Relaxed structures: In0.5625Al0.4375As/In0.3125Ga0.6875As on In0.5625Al0.4375As(110)

Each layer is strained to the substrate's lattice, and an alloy is one quasirandom cell.

Bulk In0.5625Al0.4375As, strained in its (110) plane (7 Al, 16 As and 9 In atoms), relaxed in r2SCAN+rVV10:
32
Lattice="8.3467 0 0 0 11.804 0 0 0 8.3273" pbc="T T T"
As 2.193 4.426 0.931
As 6.246 10.241 0.935
In 4.207 0.054 1.006
In 8.305 0.059 1.003
As 6.145 4.314 1.04
Al 4.205 5.842 1.009
In 8.309 5.843 1.001
As 2.091 10.357 1.044
As 8.24 1.594 3.123
In 2.138 2.977 3.138
Al 6.211 2.969 3.138
As 4.177 7.149 3.124
As 0.004 7.352 3.13
In 2.149 8.825 3.147
In 6.204 8.825 3.145
As 4.287 1.453 3.222
Al 4.206 0.046 5.24
In 8.31 0.053 5.241
As 6.158 4.339 5.205
Al 4.207 5.846 5.236
In 8.31 5.847 5.24
As 2.193 10.447 5.207
As 2.184 4.453 5.315
As 6.146 10.331 5.318
As 4.175 1.567 7.186
As 0 1.707 7.283
Al 2.135 2.982 7.27
Al 6.213 2.976 7.27
As 4.289 7.263 7.285
As 8.244 7.468 7.274
In 2.146 8.826 7.266
Al 6.21 8.825 7.27

Bulk In0.3125Ga0.6875As, strained in its (110) plane (16 As, 11 Ga and 5 In atoms), relaxed in r2SCAN+rVV10:
32
Lattice="8.3467 0 0 0 11.804 0 0 0 8.0948" pbc="T T T"
As 2.082 10.253 0.92
As 6.241 4.44 0.996
Ga 4.202 5.888 1.009
Ga 8.311 5.894 1.008
As 6.259 10.136 1.026
In 4.209 11.782 1.021
In 8.306 11.789 1.022
As 2.097 4.547 1.096
As 0.006 1.669 3.038
As 4.275 7.279 3.036
As 8.242 7.303 3.048
As 4.173 1.577 3.122
Ga 2.103 3.04 3.056
Ga 6.247 3.018 3.053
In 2.101 8.761 3.055
Ga 6.241 8.752 3.054
As 2.088 4.57 4.981
As 6.171 10.23 5.043
As 6.257 4.464 5.074
Ga 4.204 5.89 5.061
Ga 8.314 5.892 5.06
As 2.186 10.347 5.144
Ga 4.214 11.801 5.056
In 8.316 11.789 5.051
As 4.286 1.506 6.997
As 8.238 1.598 7.085
In 2.108 3.003 7.071
Ga 6.243 3.009 7.065
As 4.171 7.339 7.08
As 0.002 7.362 7.064
Ga 2.106 8.782 7.059
Ga 6.242 8.76 7.063

A superlattice of the two layers (14 Al, 64 As, 22 Ga and 28 In atoms), relaxed in r2SCAN:
128
Lattice="8.3467 0 0 0 11.804 0 0 0 32.8442" pbc="T T T"
As 2.091 10.241 0.946
As 6.256 10.166 0.944
In 8.308 5.899 0.982
In 4.21 11.775 1.008
In 8.31 11.778 1.048
As 6.145 4.36 1.066
As 2.191 4.507 1.067
Al 4.201 5.891 1.057
As 8.246 1.566 3.13
Al 6.211 2.95 3.131
As 0.003 7.353 3.15
In 2.154 8.816 3.135
As 4.287 1.415 3.209
In 2.142 2.954 3.184
As 4.186 7.154 3.182
In 6.208 8.815 3.189
As 6.157 4.31 5.208
In 8.31 5.82 5.246
As 2.194 10.44 5.197
Al 4.206 0.042 5.253
In 8.311 0.047 5.262
Al 4.21 5.823 5.265
As 2.188 4.433 5.356
As 6.147 10.331 5.35
As 4.174 1.558 7.203
As 0.002 1.699 7.301
Al 2.135 2.972 7.308
Al 6.216 2.962 7.282
As 4.292 7.249 7.301
As 8.244 7.443 7.288
In 2.146 8.807 7.255
Al 6.214 8.809 7.291
In 4.206 0.037 9.346
In 8.304 0.04 9.335
As 2.194 4.415 9.293
Al 4.206 5.83 9.348
As 6.246 10.222 9.286
As 6.145 4.303 9.374
In 8.309 5.836 9.365
As 2.09 10.34 9.362
As 8.24 1.577 11.45
As 4.178 7.146 11.45
In 2.141 2.953 11.49
Al 6.212 2.95 11.463
As 0.006 7.343 11.505
In 2.151 8.819 11.474
In 6.207 8.817 11.506
As 4.292 1.426 11.569
As 6.156 4.335 13.511
Al 4.206 5.837 13.548
As 2.193 10.427 13.545
Al 4.21 0.033 13.601
In 8.311 0.033 13.561
In 8.31 5.835 13.62
As 2.187 4.443 13.657
As 6.155 10.304 13.698
As 4.179 1.584 15.532
As 8.343 1.702 15.582
Al 2.12 2.996 15.625
Al 6.228 2.989 15.576
As 4.281 7.259 15.58
In 2.121 8.788 15.596
As 8.245 7.368 15.738
Al 6.228 8.79 15.659
In 8.298 0.066 17.632
As 6.243 4.399 17.629
As 2.095 4.466 17.625
Ga 4.205 5.835 17.62
In 4.205 0.058 17.672
Ga 8.305 5.843 17.684
As 6.247 10.206 17.669
As 2.08 10.367 17.665
As 4.266 7.276 19.632
As 8.343 1.69 19.688
Ga 6.245 3.033 19.714
Ga 2.099 3.055 19.666
As 8.243 7.301 19.688
In 2.097 8.77 19.714
Ga 6.237 8.764 19.669
As 4.176 1.611 19.788
As 2.085 4.59 21.592
Ga 4.214 0.002 21.697
As 6.255 4.491 21.723
Ga 4.201 5.914 21.686
Ga 8.312 5.915 21.708
As 6.167 10.227 21.672
In 8.314 11.787 21.684
As 2.187 10.351 21.805
As 4.287 1.516 23.636
As 8.236 1.604 23.719
In 2.107 3.011 23.684
Ga 6.243 3.023 23.709
As 0.001 7.382 23.705
As 4.169 7.352 23.72
Ga 2.106 8.797 23.721
Ga 6.239 8.773 23.7
As 6.243 4.452 25.739
Ga 4.201 5.898 25.746
Ga 8.311 5.905 25.726
As 2.082 10.27 25.676
In 8.305 0.003 25.767
As 2.095 4.556 25.809
As 6.256 10.155 25.75
In 4.207 11.801 25.761
As 0.006 1.684 27.789
Ga 6.249 3.038 27.805
Ga 2.101 3.064 27.781
As 4.274 7.286 27.784
As 8.241 7.314 27.752
In 2.1 8.772 27.806
Ga 6.239 8.762 27.77
As 4.172 1.606 27.854
As 2.086 4.587 29.714
As 6.165 10.26 29.742
Ga 4.216 0.016 29.774
In 8.317 0.004 29.811
As 6.26 4.475 29.839
Ga 4.206 5.904 29.821
Ga 8.313 5.914 29.76
As 2.195 10.373 29.886
As 4.283 1.497 31.731
As 0.003 7.459 31.685
Ga 6.229 8.794 31.748
In 2.119 2.99 31.785
Ga 6.228 3.005 31.832
Ga 2.13 8.812 31.798
As 8.241 1.607 31.865
As 4.183 7.346 31.856
